Relaxed crystal structures

Cs2WO2F4 (Cm), relaxed in r2SCAN:
{"group": "Cm", "cell": {"a": 10.839, "b": 6.313, "c": 5.032, "beta": 89.76}, "sites": [["Cs", "2a", 0.333, 0, 0.7], ["Cs", "2a", 0.6576, 0, 0.3172], ["W", "2a", 0.9878, 0, 0.0314], ["O", "4b", 0.9224, 0.2146, 0.1985], ["F", "4b", 0.0793, 0.2073, 0.789], ["F", "2a", 0.143, 0, 0.2165], ["F", "2a", 0.8654, 0, 0.7547]]}

Cs2WO2Cl4 (Imm2), relaxed in r2SCAN:
{"group": "Imm2", "cell": {"a": 7.364, "b": 9.605, "c": 7.35}, "sites": [["Cs", "4d", 0, 0.2534, 0.48], ["W", "2a", 0, 0, 0.0157], ["O", "4c", 0.1828, 0, 0.1626], ["Cl", "4c", 0.2261, 0, 0.7484], ["Cl", "4d", 0, 0.246, -0.0262]]}

Cs2WO2Cl4 (Imm2), relaxed in PBE0:
{"group": "Imm2", "cell": {"a": 7.46, "b": 9.782, "c": 7.453}, "sites": [["Cs", "4d", 0, 0.2535, 0.48], ["W", "2a", 0, 0, 0.0137], ["O", "4c", 0.1792, 0, 0.1577], ["Cl", "4c", 0.2226, 0, 0.7506], ["Cl", "4d", 0, 0.2412, -0.0285]]}

Cs2WO2F4 (C2/c), relaxed in r2SCAN:
{"group": "C2/c", "cell": {"a": 10.799, "b": 6.371, "c": 10.025, "beta": 89.57}, "sites": [["Cs", "8f", 0.3372, -0.002, 0.597], ["W", "4e", 0, 0.024, 0.25], ["O", "8f", 0.9247, 0.1991, 0.3567], ["F", "8f", 0.9256, 0.7734, 0.3494], ["F", "8f", 0.1431, 0.9834, 0.3611]]}

Rb2WO2F4 (Cm), relaxed in r2SCAN:
{"group": "Cm", "cell": {"a": 10.29, "b": 6.038, "c": 4.844, "beta": 90.08}, "sites": [["Rb", "2a", 0.333, 0, 0.7], ["Rb", "2a", 0.6564, 0, 0.3212], ["W", "2a", 0.9873, 0, 0.0335], ["O", "4b", 0.9194, 0.2243, 0.2074], ["F", "4b", 0.0831, 0.217, 0.782], ["F", "2a", 0.1514, 0, 0.2238], ["F", "2a", 0.8571, 0, 0.7478]]}

Cs2WO2Cl2F2 (Imm2), relaxed in r2SCAN:
{"group": "Imm2", "cell": {"a": 7.087, "b": 8.461, "c": 7.128}, "sites": [["Cs", "4d", 0, 0.2486, 0], ["W", "2a", 0, 0, 0.4784], ["O", "4c", 0.1904, 0, 0.3241], ["Cl", "4d", 0, 0.2821, 0.5124], ["F", "4c", 0.1792, 0, 0.6995]]}

Rb2WO2F4 (Ama2), relaxed in r2SCAN:
{"group": "Ama2", "cell": {"a": 7.034, "b": 14.14, "c": 6.085}, "sites": [["Rb", "4b", 0.25, 0.4525, 0.0056], ["Rb", "4b", 0.25, 0.772, 0], ["W", "4b", 0.25, 0.1155, 0.0228], ["O", "8c", 0.4402, 0.1159, 0.2065], ["F", "8c", 0.4309, 0.123, 0.7601], ["F", "4b", 0.25, 0.252, 0.987], ["F", "4b", 0.25, 0.9835, 0.9659]]}

CsRbWO2F4 (Ama2), relaxed in r2SCAN:
{"group": "Ama2", "cell": {"a": 7.143, "b": 14.657, "c": 6.178}, "sites": [["Rb", "4b", 0.25, 0.4498, 0.0056], ["Cs", "4b", 0.25, 0.7699, -0.0039], ["W", "4b", 0.25, 0.108, 0.0211], ["O", "8c", 0.4371, 0.108, 0.2025], ["F", "8c", 0.4281, 0.1155, 0.7621], ["F", "4b", 0.25, 0.2406, 0.9884], ["F", "4b", 0.25, 0.9811, 0.9628]]}

Rb2WO2F4 (P-1), relaxed in r2SCAN:
{"group": "P-1", "cell": {"a": 7.164, "b": 7.728, "c": 5.933, "alpha": 113.1, "beta": 89.94, "gamma": 90.4}, "sites": [["Rb", "2i", 0.2481, 0.8883, 0.4499], ["Rb", "2i", 0.2237, 0.5457, 0.7813], ["W", "2i", 0.2693, 0.2135, 0.1248], ["O", "2i", 0.2682, 0.9701, 0.987], ["O", "2i", 0.4308, 0.2571, 0.3604], ["F", "2i", 0.2134, 0.4956, 0.2425], ["F", "2i", 0.0774, 0.2234, 0.8738], ["F", "2i", 0.4382, 0.2605, 0.9016], ["F", "2i", 0.0576, 0.2284, 0.3341]]}

Rb2WO2F4 (P21/m), relaxed in r2SCAN:
{"group": "P2_1/m", "cell": {"a": 10.254, "b": 6.043, "c": 4.859, "beta": 90.63}, "sites": [["Rb", "2e", 0.5815, 0.25, 0.7035], ["Rb", "2e", 0.9025, 0.25, 0.3246], ["W", "2e", 0.2375, 0.25, 0.0211], ["O", "4f", 0.1687, 0.4745, 0.1911], ["F", "4f", 0.3344, 0.4669, 0.7727], ["F", "2e", 0.4021, 0.25, 0.2155], ["F", "2e", 0.1099, 0.25, 0.729]]}
